Relaxed structures: Ba3PBi

In Ba3PBi, every Ba atom was replaced by Ca or Eu. Each began in the structure of Ba3PBi, and the atoms and the lattice relaxed within its symmetry.

Eu3PBi (P-6m2), held on the lattice of Ba3PBi, spin-polarized, relaxed in PBE:
{"group": "P-6m2", "cell": {"a": 5.374, "c": 9.957}, "sites": [["Bi", "1a", 0, 0, 0], ["Eu", "1d", "1/3", "2/3", 0.5], ["Eu", "2i", "2/3", "1/3", 0.1885], ["P", "1f", "2/3", "1/3", 0.5]]}
